Relaxed structures: amorphous SiO2/HfO2 with an oxide layer of 75% Ho and 25% Sc

Each slab has the added oxide between SiO2 below and HfO2 above. Learned potentials melted, quenched and relaxed it. DFT then relaxed only its middle, for up to 12 steps.

A slab (Hf24Ho6O108Sc2Si24), relaxed in r2SCAN:
164
Lattice="10.5 0 0 0 10.5 0 0 0 29" pbc="T T F"
O 8.869 8.301 5.246
O 10.175 5.834 5.367
O 0.759 0.532 5.504
O 0.396 3.266 5.549
O 6.502 7.397 5.493
O 6.655 10.052 5.496
O 6.299 2.237 5.633
O 8.28 4 5.648
O 0.887 8.255 5.808
Si 10.03 7.358 5.934
Si 7.415 8.677 5.891
Si 9.808 4.388 6.042
O 5.803 4.938 6.045
Si 6.811 3.659 6.239
Si 0.844 1.93 6.354
Si 6.358 0.833 6.477
Si 0.954 9.727 6.489
Si 6.037 6.415 6.689
O 2.39 1.992 6.917
O 4.859 0.7 7.193
O 2.43 9.941 7.157
O 4.779 7.23 7.33
O 7.738 0.859 7.376
O 9.678 7.114 7.497
O 7.6 8.695 7.533
O 10.159 9.803 7.511
Si 3.263 0.778 7.628
O 10.222 1.77 7.554
O 9.866 4.404 7.657
O 6.827 3.411 7.836
O 7.197 6.24 7.847
Si 9.21 0.554 8.023
Si 8.287 7.394 8.265
O 2.878 5.903 8.398
O 4.265 3.652 8.655
Si 3.914 7.117 8.674
O 1.625 3.671 8.818
Si 0.034 3.907 9.039
Si 5.81 3.211 9.092
O 2.79 8.299 9.126
Si 2.966 4.476 9.221
O 3.091 0.862 9.25
O 5.753 1.622 9.463
O 8.811 0.3 9.579
O 8.946 7.331 9.737
O 4.883 7.282 9.944
O 0.472 9.611 9.93
O 9.87 2.797 9.954
O 0.031 5.178 10.111
Si 1.776 8.725 10.293
O 6.455 3.88 10.431
O 6.017 9.726 10.544
Si 10.142 6.616 10.618
Si 9.662 10.104 10.744
Si 5.84 0.812 10.849
O 3.153 4.722 10.786
Si 2.904 0.874 10.853
O 1.025 7.424 10.944
Si 5.547 8.239 11.079
O 6.863 7.33 11.314
O 2.515 9.797 11.336
O 2.052 2.025 11.54
O 4.375 0.956 11.624
O 8.821 9.029 11.599
O 6.896 1.613 11.788
O 10.152 0.603 11.938
Si 6.848 3.289 11.941
Ho 10.481 2.91 11.973
O 9.325 6.48 12.038
Si 8.173 7.661 12.16
O 8.317 3.783 12.483
O 4.787 8.443 12.477
Ho 3.532 4.075 12.718
O 5.667 3.736 12.929
O 1.35 4.019 13.493
Si 10.29 0.338 13.597
O 7.685 7.45 13.684
Sc 3.336 10.26 13.687
O 1.342 0.154 14.036
O 9.984 1.878 14.034
O 3.586 5.955 13.961
O 9.29 9.7 14.06
Ho 8.63 5.202 14.213
Ho 5.194 7.426 14.36
O 3.48 1.726 14.575
O 10.117 6.721 14.707
Ho 1.61 5.724 14.882
O 3.972 9.042 14.939
Ho 1.238 2.385 15.186
Hf 8.915 8.228 15.34
O 7.117 5.809 15.595
O 10.356 4.295 15.789
O 7.046 8.964 15.859
O 2.777 4.008 15.977
Hf 4.337 2.596 16.146
O 5.935 3.611 16.248
O 10.282 9.139 16.419
O 5.195 1.051 17.238
O 1.024 1.257 17.267
O 1.474 6.289 17.327
Hf 6.723 5.036 17.387
O 8.8 6.625 17.365
Hf 6.714 10.119 17.377
O 8.351 1.1 17.482
Hf 10.203 5.083 17.598
O 4.833 5.912 17.61
Sc 2.962 4.892 17.866
Hf 10.018 10.326 17.886
O 3.562 2.954 18.137
O 8.565 4.008 18.091
O 8.273 9.297 18.423
O 5.737 8.867 18.482
O 1.121 3.924 18.562
O 6.327 3.321 18.948
O 3.126 8.446 18.86
Hf 1.559 2.058 19.012
Hf 4.956 1.83 19.14
Hf 8.135 2.294 19.074
Hf 4.783 7.332 19.096
Hf 1.514 7.463 19.113
Hf 8.593 7.499 19.145
O 0.05 8.806 19.169
O 6.822 6.349 19.425
O 10.164 1.256 19.547
O 6.702 0.831 19.585
O 3.081 5.977 19.636
O 10.191 6.172 19.575
O 3.155 0.949 19.651
O 1.428 2.099 21.237
O 4.931 2.094 21.236
O 8.436 2.098 21.241
O 1.432 7.35 21.249
O 4.934 7.345 21.246
O 8.439 7.347 21.245
O 1.435 4.822 21.445
O 4.931 4.818 21.435
O 8.436 4.821 21.44
O 1.436 10.069 21.437
O 4.937 10.067 21.431
O 8.44 10.07 21.434
Hf 3.186 0.684 21.716
Hf 6.688 0.685 21.72
Hf 10.187 0.689 21.723
Hf 3.184 5.936 21.732
Hf 6.684 5.936 21.726
Hf 10.186 5.939 21.733
Hf 1.433 3.347 22.827
Hf 4.932 3.347 22.822
Hf 8.434 3.349 22.827
Hf 1.436 8.603 22.832
Hf 4.937 8.601 22.826
Hf 8.438 8.601 22.827
O 3.182 2.054 23.188
O 6.683 2.054 23.193
O 10.184 2.056 23.197
O 6.68 4.496 23.25
O 3.186 7.308 23.203
O 6.689 7.305 23.197
O 10.185 7.309 23.207
O 6.687 9.748 23.248
O 3.185 4.495 23.259
O 10.183 4.498 23.259
O 3.189 9.75 23.25
O 10.187 9.752 23.255

A slab (Hf24Ho6O108Sc2Si24), relaxed in r2SCAN:
164
Lattice="10.5 0 0 0 10.5 0 0 0 29" pbc="T T F"
O 4.819 0.511 5.313
O 2.461 5.691 5.476
O 5.513 8.206 5.465
O 2.208 0.648 5.641
O 7.657 6.452 5.618
O 1.726 8.403 5.58
O 7.354 10.024 5.581
O 10.147 10.12 5.553
O 3.628 3.132 5.667
O 5.112 5.533 5.653
O 10.402 6.494 5.847
Si 5.764 9.775 5.908
Si 3.611 1.467 5.989
Si 3.704 4.766 6.079
Si 6.106 6.777 6.057
Si 1.471 6.856 6.114
Si 1.202 9.896 6.059
Si 8.765 9.824 6.397
Si 8.962 6.721 6.589
O 8.879 8.307 6.994
O 5.441 9.821 7.515
O 8.666 0.412 7.587
O 3.866 1.414 7.59
O 8.414 3.063 7.735
O 3.632 4.993 7.7
O 1.766 6.825 7.723
O 6.324 6.992 7.662
O 1.096 9.805 7.664
O 8.94 5.704 7.868
Si 5.03 0.634 8.407
Si 7.987 1.631 8.384
O 6.371 1.542 8.457
Si 3.048 6.274 8.545
Si 8.961 4.293 8.665
O 4.09 7.516 8.743
O 0.04 3.918 9.025
Si 5.643 7.238 9.088
Si 0.828 9.259 9.259
O 0.425 7.656 9.571
O 7.829 4.313 9.837
O 2.446 5.573 9.834
O 9.967 9.947 9.821
O 4.397 1.013 9.91
O 8.526 1.567 9.915
Si 1.347 4.346 10.016
O 5.73 5.896 9.96
O 6.121 8.501 9.953
O 2.447 3.104 10.19
O 2.081 9.611 10.197
Si 3.936 2.438 10.639
Si 6.446 4.614 10.637
O 5.248 3.474 10.672
Si 8.991 0.272 10.766
Si 0.182 6.84 10.957
O 0.509 5.2 11.151
O 9.057 6.828 11.199
O 7.649 10.021 11.285
Si 6.445 8.979 11.473
O 9.772 0.666 12.085
O 7.034 5.14 12.08
O 1.001 7.646 12.108
O 3.581 1.973 12.158
Ho 2.706 9.312 12.191
O 5.148 9.527 12.289
Si 7.971 6.466 12.358
O 6.951 7.736 12.381
Si 9.836 0.982 13.668
Si 4.163 1.994 13.672
O 5.756 2.058 13.662
O 8.779 6.395 13.754
O 0.681 1.817 13.908
O 1.388 9.674 13.882
O 3.618 8.078 14.034
O 8.658 2.029 14.119
Ho 0.196 7.782 14.124
O 3.711 0.515 14.286
O 1.874 5.961 14.409
Sc 5.228 9.376 14.417
O 3.608 3.252 14.535
O 9.339 10.053 14.453
Ho 1.429 3.541 14.826
Hf 7.058 2.222 15.128
Si 2.87 7.043 15.077
O 6.556 8.087 15.302
O 6.567 0.214 15.434
O 6.651 4.123 15.56
Hf 2.315 10.129 15.604
O 10.16 4.388 15.781
Ho 8.283 5.604 15.805
O 1.734 8.037 15.805
Hf 8.087 9.284 15.864
O 3.993 6.48 16.107
O 9.428 7.618 16.063
Ho 4.583 4.311 16.366
O 1.35 1.14 16.45
O 4.287 9.598 16.465
O 2.149 3.642 16.932
O 7.353 1.846 17.244
O 4.658 2.285 17.17
Sc 5.394 7.728 17.18
O 6.666 6.213 17.407
O 9.404 9.776 17.437
Hf 5.596 0.583 17.562
O 6.829 9.308 17.599
Hf 0.395 4.354 17.67
O 1.392 6.188 17.669
Hf 0.231 7.823 17.73
O 1.481 9.481 17.712
O 9.233 5.512 17.938
Hf 0.217 0.741 18.087
O 9.912 2.654 18.217
O 4.099 4.652 18.583
O 3.95 7.749 18.723
Ho 3.145 2.612 18.829
O 4.1 0.448 18.92
Hf 8.047 2.326 19.094
Hf 2.802 6.024 19.133
Hf 7.746 6.099 19.11
O 9.239 7.776 19.108
Hf 2.876 9.419 19.186
Hf 8.091 9.45 19.203
O 9.223 0.646 19.539
O 1.57 0.806 19.538
O 6.678 0.761 19.495
O 1.54 4.294 19.547
O 7.156 4.167 19.55
O 1.481 7.801 19.637
O 6.735 7.807 19.678
O 2.708 2.5 21.236
O 2.704 5.998 21.236
O 2.709 9.513 21.237
O 7.961 2.5 21.254
O 7.956 6.004 21.254
O 7.964 9.51 21.255
O 0.178 2.5 21.441
O 5.435 2.502 21.447
O 0.176 5.999 21.437
O 5.43 6.004 21.44
O 0.181 9.502 21.442
O 5.436 9.505 21.446
Hf 1.296 0.752 21.723
Hf 6.55 0.753 21.74
Hf 1.292 4.25 21.72
Hf 6.546 4.253 21.736
Hf 1.29 7.751 21.719
Hf 6.545 7.753 21.737
Hf 3.955 2.501 22.827
Hf 9.213 2.498 22.837
Hf 3.954 6.001 22.825
Hf 9.21 5.998 22.836
Hf 3.958 9.505 22.825
Hf 9.215 9.5 22.837
O 2.664 0.757 23.198
O 7.919 0.752 23.216
O 2.661 4.253 23.193
O 7.914 4.251 23.21
O 2.661 7.754 23.188
O 7.915 7.753 23.21
O 10.362 0.749 23.257
O 5.105 0.752 23.259
O 10.357 4.249 23.255
O 5.101 4.255 23.254
O 10.358 7.746 23.252
O 5.1 7.752 23.256

A slab (Hf24Ho6O108Sc2Si24), relaxed in r2SCAN:
164
Lattice="10.5 0 0 0 10.5 0 0 0 29" pbc="T T F"
O 3.032 5.545 5.224
O 3.666 2.724 5.301
O 1.016 7.548 5.258
O 10.329 9.98 5.449
O 8.821 7.913 5.525
O 6.169 8.656 5.649
O 4.324 0.111 5.685
O 1.853 0.997 5.832
O 9.912 2.078 5.945
O 6.963 6.157 5.889
Si 2.386 6.914 5.906
O 3.54 8.05 5.886
Si 10.304 8.427 5.927
Si 3.625 4.202 5.99
Si 3.38 1.358 6.152
Si 7.364 7.682 6.192
Si 4.714 9.126 6.23
Si 0.332 0.782 6.268
O 7.902 3.769 6.377
O 5.187 4.408 6.358
O 10.488 4.592 6.669
Si 6.7 4.818 6.735
Si 9.413 3.357 6.813
O 2.556 3.998 7.214
O 1.871 6.428 7.39
Si 1.29 4.928 7.625
O 10.494 8.426 7.558
O 3.558 1.579 7.759
O 7.48 7.823 7.792
O 4.841 9.188 7.831
O 0.295 0.471 7.871
O 6.757 5.049 8.346
O 9.469 2.91 8.373
Si 10.331 9.633 8.647
O 8.755 9.807 8.937
O 4.723 3.605 8.973
Si 4.281 2.055 9.115
O 0.833 4.571 9.148
Si 7.801 8.512 9.185
O 5.464 0.957 9.252
Si 5.09 9.853 9.308
Si 10.386 3.328 9.635
Si 5.807 4.637 9.562
O 6.47 9.169 9.872
O 0.625 9.398 10.038
O 5.193 6 10.168
O 0.836 2.192 10.29
O 8.36 7.657 10.401
O 3.943 9.633 10.384
O 3.388 1.968 10.482
O 6.63 3.716 10.594
O 9.355 3.605 10.813
Si 2.017 1.867 11.33
O 2.946 6.641 11.34
Si 7.928 3.72 11.523
Si 4.591 6.511 11.597
Si 0.585 9.644 11.651
O 0.19 6.177 11.858
O 1.714 0.367 11.967
Ho 7.622 8.807 12.018
O 8.034 5.211 12.135
O 5.284 7.88 12.16
O 9.609 9.876 12.222
Si 1.638 6.8 12.317
O 6.194 0.128 12.436
O 1.447 8.449 12.436
O 7.753 2.443 12.521
Ho 4.121 9.691 12.492
O 2.239 2.754 12.68
O 4.841 5.34 12.651
Si 9.327 5.957 12.739
Si 6.515 1.583 13.136
O 5.185 2.485 13.273
O 8.737 7.404 13.31
Sc 3.862 3.897 13.357
O 2.053 6.069 13.717
O 9.609 5.241 14.171
O 3.745 0.358 14.571
O 7.013 1.11 14.665
Ho 2.096 1.732 14.839
O 5.229 8.722 15.021
O 2.928 3.742 15.163
Hf 8.999 6.803 15.295
O 0.095 1.692 15.487
O 4.161 6.35 15.507
O 6.96 6.759 15.53
Ho 8.924 0.329 15.556
Hf 5.387 0.174 15.728
Hf 2.284 5.691 15.665
Si 5.451 7.279 15.732
O 9.715 8.78 15.712
O 0.415 6.519 16.007
O 7.142 9.868 16.64
O 5.329 1.837 17.108
O 8.718 1.621 17.344
O 2.175 1.793 17.257
Ho 0.102 2.894 17.424
O 1.914 4.47 17.425
O 2.269 7.042 17.385
O 8.854 7.028 17.435
O 5.424 7.505 17.449
Hf 0.285 8.055 17.395
O 8.925 4.376 17.459
O 4.614 10.002 17.478
O 5.301 4.542 17.581
Sc 3.698 3.209 17.73
Ho 7.062 3.198 17.664
O 1.717 9.485 17.918
Hf 7.461 8.403 17.971
Hf 3.569 8.394 18.125
O 9.342 9.377 18.402
Hf 2.063 0.681 18.975
Hf 8.954 5.613 19.031
Hf 5.328 0.628 19.069
Hf 8.73 0.639 19.114
Hf 1.916 5.652 19.104
Hf 5.443 5.776 19.124
O 0.237 6.909 19.109
O 0.166 1.361 19.156
O 7.003 1.727 19.296
O 3.732 1.798 19.312
O 7.168 6.884 19.311
O 0.171 4.362 19.538
O 3.581 4.399 19.537
O 7.159 4.406 19.541
O 3.717 6.936 19.468
O 6.997 9.675 19.508
O 3.62 9.714 19.66
O 1.87 0.27 21.214
O 5.377 0.272 21.209
O 8.88 0.266 21.218
O 1.867 5.518 21.215
O 5.376 5.517 21.211
O 8.872 5.516 21.214
O 1.871 2.993 21.403
O 5.374 2.996 21.404
O 8.871 2.989 21.404
O 1.875 8.245 21.406
O 5.379 8.247 21.394
O 8.881 8.242 21.406
Hf 0.12 4.112 21.696
Hf 3.621 4.113 21.696
Hf 7.125 4.114 21.698
Hf 0.128 9.365 21.703
Hf 3.628 9.365 21.692
Hf 7.131 9.365 21.693
Hf 1.873 1.529 22.795
Hf 5.375 1.53 22.793
Hf 8.873 1.528 22.799
Hf 1.872 6.779 22.795
Hf 5.375 6.782 22.788
Hf 8.874 6.777 22.796
O 0.128 0.24 23.175
O 3.629 0.241 23.16
O 7.125 0.241 23.162
O 0.121 2.68 23.224
O 3.622 2.681 23.223
O 7.123 2.682 23.227
O 0.122 5.488 23.166
O 3.623 5.493 23.16
O 7.125 5.491 23.166
O 0.125 7.93 23.231
O 3.628 7.932 23.217
O 7.123 7.932 23.218

A slab (Hf24Ho6O108Sc2Si24), relaxed in r2SCAN:
164
Lattice="10.5 0 0 0 10.5 0 0 0 29" pbc="T T F"
O 9.397 2.346 5.133
O 8.346 4.826 5.14
O 0.727 4.237 5.166
Si 9.644 3.925 5.534
O 1.41 1.772 5.602
O 10.32 10.194 5.623
O 6.551 6.678 5.746
O 3.377 3.662 5.81
Si 10.37 1.303 5.919
Si 1.814 3.294 6.013
O 2.364 9.515 6.127
Si 7.235 5.285 6.256
O 6.019 4.172 6.401
O 4.699 8.564 6.351
Si 0.819 9.331 6.578
O 4.219 6.012 6.671
Si 5.361 7.169 6.738
Si 4.443 4.417 6.794
O 0.429 7.787 6.907
O 9.6 4.135 7.121
Si 3.451 9.07 7.256
O 9.992 1.498 7.5
O 1.483 3.366 7.611
O 7.773 5.666 7.766
O 2.749 7.837 8.093
O 0.869 9.965 8.078
Si 0.24 4.218 8.24
O 4.112 3.984 8.318
Si 1.226 7.245 8.255
O 5.928 7.349 8.266
O 4.053 10.207 8.258
O 0.948 5.666 8.351
Si 10.428 0.563 8.753
Si 6.989 6.33 8.981
O 10.112 3.879 9.674
Si 4.449 4.839 9.701
O 0.517 7.685 9.708
O 9.279 10.32 9.684
O 0.826 1.385 9.759
O 6.014 5.328 9.753
Si 4.332 10.377 9.829
O 8.249 6.835 9.859
O 3.362 5.925 10.101
O 5.925 10.401 10.145
O 3.775 1.298 10.54
Si 9.668 7.137 10.556
O 3.603 9.249 10.735
O 4.507 3.779 10.9
Si 10.362 4.157 11.262
O 10.349 5.859 11.338
Si 9.29 9.955 11.288
O 9.306 8.35 11.525
Ho 1.651 1.317 11.64
Si 4.511 2.38 11.57
Ho 2.233 6.781 11.648
Si 6.36 0.231 11.691
O 1.361 3.66 11.719
O 5.974 1.808 11.938
O 7.912 0.028 11.953
O 10.49 0.011 12.176
O 9.307 3.49 12.23
Si 3.883 9.236 12.418
O 5.404 9.836 12.647
O 3.74 7.709 12.788
O 3.68 2.533 12.963
O 2.755 10.253 12.96
O 1.902 5.598 13.53
O 1.039 8.03 13.52
O 0.982 1.759 13.734
Hf 1.841 3.539 13.883
Ho 9.119 2.502 14.142
Ho 0.996 10.069 14.332
Si 1.206 6.76 14.475
O 7.016 1.849 14.559
Hf 5.205 2.735 14.65
O 5.503 4.715 14.669
O 10.267 6.329 15.058
O 0.363 3.822 15.189
O 9.558 0.732 15.428
O 4.684 0.834 15.412
O 8.533 4.124 15.434
O 3.018 3.491 15.473
O 2.219 6.938 15.746
O 7.893 8.713 15.716
Ho 6.894 0.08 15.951
Si 9.771 5.068 16.001
O 2.491 9.863 16.09
Ho 3.968 5.477 16.16
Sc 6.902 4.801 16.421
O 5.454 3.216 16.535
Si 3.897 0.016 16.565
O 0.138 9.289 16.63
Si 9.962 0.286 16.929
O 8.611 6.023 16.91
O 4.939 9.305 16.927
O 5.765 6.321 17.076
Sc 1.632 3.297 17.25
O 0.246 4.81 17.335
Hf 8.774 8.037 17.256
Hf 1.792 8.128 17.471
O 0.317 1.488 17.666
O 8.701 10.31 17.81
O 3.685 1.072 17.867
O 6.487 1.056 17.902
O 3.481 4.101 18.014
O 3.394 6.802 18.058
O 0.145 7.294 18.247
O 7.024 3.853 18.262
Hf 5.235 2.721 18.446
Hf 5.308 7.829 18.415
O 7.275 8.467 18.573
O 2.538 9.2 18.882
O 1.206 3.627 19.195
Hf 10.485 5.46 19.338
Hf 7.064 10.469 19.424
Hf 10.487 2.094 19.701
O 9.236 3.724 19.686
Hf 3.6 5.364 19.653
O 5.222 9.45 19.685
Hf 3.518 0.117 19.757
O 5.236 4.083 19.983
O 8.69 1.109 20.134
O 5.287 1.363 20.113
Hf 7.398 4.441 20.084
O 8.639 6.1 20.091
O 5.142 6.625 20.06
O 1.774 1.165 20.173
O 1.75 6.068 20.157
O 0.007 2.798 21.769
O 3.513 2.794 21.767
O 7.013 2.796 21.768
O 0.006 8.05 21.781
O 3.512 8.046 21.779
O 7.014 8.048 21.78
O 0.014 0.27 21.968
O 3.515 0.268 21.964
O 7.016 0.268 21.968
O 0.015 5.523 21.975
O 3.515 5.521 21.971
O 7.017 5.521 21.972
Hf 1.765 1.384 22.25
Hf 5.266 1.383 22.25
Hf 8.764 1.386 22.253
Hf 1.765 6.636 22.264
Hf 5.267 6.635 22.264
Hf 8.765 6.639 22.267
Hf 0.015 4.047 23.356
Hf 3.515 4.046 23.353
Hf 7.016 4.045 23.355
Hf 0.014 9.303 23.363
Hf 3.515 9.301 23.359
Hf 7.015 9.301 23.362
O 1.764 2.753 23.721
O 5.265 2.752 23.722
O 8.763 2.753 23.728
O 1.762 8.007 23.734
O 5.264 8.006 23.736
O 8.762 8.007 23.742
O 1.768 5.193 23.787
O 5.265 5.192 23.786
O 8.767 5.194 23.788
O 1.766 10.448 23.781
O 5.264 10.448 23.782
O 8.765 10.45 23.784

A slab (Hf24Ho6O108Sc2Si24), relaxed in r2SCAN:
164
Lattice="10.5 0 0 0 10.5 0 0 0 29" pbc="T T F"
O 9.19 0.723 5.202
O 6.332 1.3 5.182
O 3.861 0.31 5.345
O 1.359 10.039 5.428
O 3.289 8.157 5.609
O 3.444 5.372 5.761
Si 7.74 1.018 5.956
Si 4.929 1.329 6.035
Si 2.856 9.693 5.991
Si 10.483 0.13 6.073
O 4.402 2.863 6.115
Si 3.821 6.833 6.388
O 5.456 6.79 6.405
Si 3.469 4.04 6.711
O 7.414 4.981 6.675
O 7.447 10.14 6.738
O 1.947 3.514 6.761
O 8.003 7.577 6.771
O 0.426 1.409 6.944
O 7.867 2.301 6.942
O 9.841 3.925 6.909
O 9.927 9.384 6.947
Si 6.879 6.454 7.099
Si 0.567 2.962 7.335
Si 8.284 3.799 7.37
Si 8.409 9.022 7.376
O 5.157 0.792 7.569
O 3.045 9.826 7.621
O 3.082 6.84 7.866
O 3.98 4.497 8.216
O 5.314 8.679 8.389
Si 4.472 10.071 8.395
O 6.716 6.516 8.719
O 0.556 2.949 8.953
O 8.104 3.951 8.962
Si 3.41 5.811 9.036
O 8.279 9.181 8.968
Si 5.707 7.529 9.501
O 10.473 0.145 9.727
O 10.002 5.398 9.681
O 2.027 5.711 9.818
O 0.248 7.932 9.757
Si 9.699 9.219 9.915
O 4.501 6.547 9.99
O 4.057 10.345 9.974
Si 0.603 1.717 10.069
Si 8.592 4.842 10.244
Si 0.625 6.398 10.245
O 2.222 1.61 10.366
O 6.369 8.198 10.805
O 8.099 6.275 11.028
Si 3.183 0.58 11.174
O 10.252 2.214 11.284
O 8.944 8.898 11.335
O 8.313 3.929 11.525
Si 7.752 7.798 11.561
O 0.681 6.257 11.853
O 2.025 10.285 12.1
O 4.265 1.134 12.258
Sc 8.644 2.016 12.444
O 7.561 7.575 13.129
O 6.851 0.981 13.185
Si 1.006 0.203 13.316
O 9.958 0.648 13.31
Si 1.047 5.736 13.337
Ho 8.37 5.279 13.383
Si 5.268 0.713 13.521
O 1.015 4.101 13.537
O 3.484 3.582 13.856
O 4.952 9.68 13.941
O 8.273 3.214 13.966
O 2.251 6.548 14.032
O 1.647 1.523 14.169
O 10.204 6.161 14.161
Si 2.018 3.099 14.317
O 0.968 9.537 14.46
Ho 4.121 7.819 14.802
O 5.126 1.763 14.872
Ho 7.603 8.528 15.108
O 7.508 5.961 15.224
Ho 7.422 1.851 15.382
O 4.919 5.557 15.435
Ho 0.742 7.607 15.479
Hf 4.341 3.563 15.626
O 8.41 10.451 15.613
Ho 10.423 0.518 15.907
O 2.271 3.255 15.991
O 5.78 8.178 16.143
O 9.398 2.401 16.241
Si 6.382 5.483 16.221
O 2.643 8.243 16.196
O 9.275 7.91 16.307
O 6.354 3.767 16.417
O 6.561 6.165 17.69
O 0.544 9.533 17.718
O 4.109 4.201 17.774
O 7.411 1.522 17.945
O 0.762 1.595 17.877
O 0.783 6.96 17.873
O 4.137 1.817 18.018
O 4.112 9.54 17.968
Hf 9.36 2.809 18.132
O 3.989 6.978 18.066
Hf 5.68 8.225 18.175
Hf 9.496 8.239 18.238
Hf 2.458 8.331 18.193
O 7.609 8.984 18.178
Hf 2.331 3.02 18.255
O 0.353 4.141 18.358
Hf 5.934 3.033 18.479
O 7.896 4.014 18.668
Hf 7.564 0.185 19.502
Hf 0.629 0.355 19.501
Hf 4.109 0.389 19.483
Hf 4.112 5.612 19.489
Hf 0.742 5.744 19.494
Sc 7.349 5.675 19.581
O 2.409 4.494 19.663
O 9.32 6.716 19.723
O 5.807 9.729 19.731
O 9.432 9.695 19.73
O 2.314 9.758 19.702
O 9.388 1.73 19.898
O 2.314 1.8 19.936
O 5.703 4.421 19.871
O 5.856 1.707 20.009
O 2.314 7.025 19.976
O 5.792 7.029 19.977
O 0.578 0.588 21.622
O 4.074 0.589 21.624
O 7.577 0.588 21.623
O 0.578 5.839 21.626
O 4.075 5.838 21.627
O 7.574 5.84 21.627
O 0.575 3.11 21.815
O 4.076 3.11 21.82
O 7.576 3.11 21.818
O 0.576 8.36 21.817
O 4.079 8.362 21.816
O 7.575 8.36 21.821
Hf 2.325 1.992 22.108
Hf 5.825 1.993 22.108
Hf 9.326 1.992 22.107
Hf 2.327 7.242 22.11
Hf 5.825 7.241 22.113
Hf 9.326 7.242 22.112
Hf 0.576 4.575 23.205
Hf 4.075 4.576 23.209
Hf 7.576 4.576 23.206
Hf 0.577 9.827 23.204
Hf 4.077 9.827 23.205
Hf 7.577 9.825 23.206
O 2.325 0.616 23.58
O 5.827 0.61 23.575
O 9.326 0.612 23.576
O 2.323 3.425 23.634
O 5.827 3.421 23.637
O 9.326 3.423 23.635
O 2.326 5.867 23.583
O 5.823 5.861 23.583
O 9.326 5.863 23.581
O 2.327 8.676 23.633
O 5.825 8.67 23.642
O 9.327 8.672 23.638

A slab (Hf24Ho6O108Sc2Si24), relaxed in r2SCAN:
164
Lattice="10.5 0 0 0 10.5 0 0 0 29" pbc="T T F"
O 3.067 4.83 5.172
O 4.667 7.1 5.24
O 5.625 4.54 5.292
O 2.52 8.545 5.367
O 5.421 1.825 5.553
O 1.335 2.779 5.582
O 0.708 10.421 5.624
Si 4.436 5.567 5.686
O 0.04 7.7 5.702
O 4.965 9.688 5.685
O 9.241 5.176 5.812
Si 4.02 8.399 5.976
O 3.071 0.876 6.073
O 7.597 3.036 6.051
Si 1.106 8.886 6.084
Si 1.522 1.25 6.187
Si 5.995 3.208 6.157
Si 2.011 4.146 6.214
Si 4.64 0.647 6.318
Si 10.241 6.297 6.48
O 1.077 5.396 6.668
Si 8.636 4.002 6.782
O 4.352 5.691 7.307
O 9.753 3.099 7.523
O 2.792 3.655 7.567
O 3.855 8.33 7.606
O 1.115 1.322 7.732
O 5.402 3.393 7.681
O 1.316 8.785 7.711
O 5.012 0.699 7.902
O 7.817 4.798 7.938
O 9.558 6.74 7.899
Si 4.153 4.334 8.166
Si 10.461 2.067 8.54
Si 2.661 8.774 8.628
Si 8.626 5.834 8.868
O 9.494 0.889 9.153
Si 5.53 1.011 9.372
O 7.071 1.56 9.424
O 2.67 10.248 9.395
O 4.154 4.58 9.743
O 0.552 2.82 9.848
O 9.712 5.149 9.871
O 7.498 6.405 9.878
O 2.632 8.025 10.11
O 4.684 2.098 10.222
O 5.554 10.102 10.175
Si 8.334 1.028 10.274
Si 4.847 3.606 10.872
O 6.453 4.047 10.917
Si 2.506 9.526 10.893
Si 7.101 5.514 11.198
O 7.854 10.307 11.25
O 8.987 2.081 11.386
Si 0.05 2.622 11.366
Si 10.062 5.467 11.42
Si 6.226 10.08 11.648
O 0.686 6.499 11.743
O 1.057 9.648 11.675
O 5.933 6.265 11.947
O 3.593 10.055 11.921
O 8.505 5.499 12.115
O 1.05 1.659 12.154
O 4.053 3.528 12.247
O 0.01 4.038 12.16
O 6.037 8.749 12.491
O 5.97 0.853 12.632
Si 0.746 0.186 12.915
Ho 3.784 1.438 12.955
Si 5.761 7.312 13.147
Ho 2.156 6.358 13.351
O 9.806 0.148 13.584
Ho 7.889 1.163 13.793
O 4.357 6.925 13.815
O 1.952 0.329 13.981
Sc 9.231 4.543 14.185
O 6.959 7.092 14.224
O 7.509 3.228 14.448
O 0.198 5.918 14.415
O 1.939 8.158 14.398
O 10.048 3.007 15.03
O 3.971 1.248 15.103
O 7.426 10.455 15.467
O 4.867 4.071 15.612
Si 7.78 7.095 15.643
O 9.174 7.924 15.745
Hf 2.693 10.008 15.683
O 8.164 5.499 15.758
Hf 0.713 7.379 15.769
O 2.414 6.003 15.917
O 4.276 8.871 16.003
Ho 4.609 6.61 16.059
Hf 6.833 3.812 16.249
O 0.947 9.341 16.44
Hf 3.89 2.609 16.589
O 1.953 3.388 16.607
O 6.73 7.814 16.647
Sc 6.019 9.705 16.81
Ho 9.202 9.929 16.764
Hf 10.436 2.911 16.924
O 5.872 2.241 17.277
O 6.088 5.377 17.398
O 3.188 0.745 17.465
O 10.483 1.08 17.605
O 8.434 3.127 17.555
O 0.693 6.777 17.73
Hf 2.098 5.117 17.775
O 7.44 0.004 18.063
O 3.708 6.483 18.084
O 3.705 3.897 18.412
O 0.298 4.253 18.436
O 4.704 9.27 18.771
O 9.87 9.27 18.889
Hf 7.055 1.725 18.953
Hf 5.301 4.93 19.101
Hf 3.585 0.336 19.393
Hf 0.185 0.465 19.546
O 6.85 3.764 19.484
Hf 0.281 7.596 19.481
Hf 3.687 7.77 19.587
O 2.095 9.22 19.569
Ho 9.018 4.322 19.726
O 5.336 1.314 19.923
O 1.908 1.371 20.017
O 9.035 1.654 19.961
O 9.212 6.476 19.961
O 1.979 6.59 20.046
O 5.344 6.672 20.085
O 0.22 5.213 21.68
O 3.717 5.211 21.681
O 7.216 5.213 21.68
O 0.218 10.463 21.678
O 3.717 10.462 21.679
O 7.218 10.463 21.677
O 0.22 2.49 21.873
O 3.719 2.49 21.874
O 7.218 2.489 21.872
O 0.219 7.74 21.873
O 3.718 7.738 21.876
O 7.219 7.739 21.872
Hf 1.968 1.377 22.163
Hf 5.468 1.376 22.162
Hf 8.969 1.377 22.161
Hf 1.968 6.626 22.165
Hf 5.468 6.625 22.165
Hf 8.969 6.626 22.164
Hf 0.219 3.962 23.262
Hf 3.719 3.961 23.264
Hf 7.219 3.961 23.263
Hf 0.219 9.213 23.263
Hf 3.72 9.212 23.264
Hf 7.219 9.212 23.26
O 1.966 0.007 23.637
O 5.469 0.007 23.636
O 8.967 0.006 23.634
O 1.966 5.256 23.64
O 5.468 5.257 23.639
O 8.968 5.255 23.636
O 1.969 2.814 23.687
O 5.469 2.816 23.687
O 8.968 2.814 23.686
O 1.968 8.065 23.689
O 5.47 8.067 23.686
O 8.969 8.065 23.688
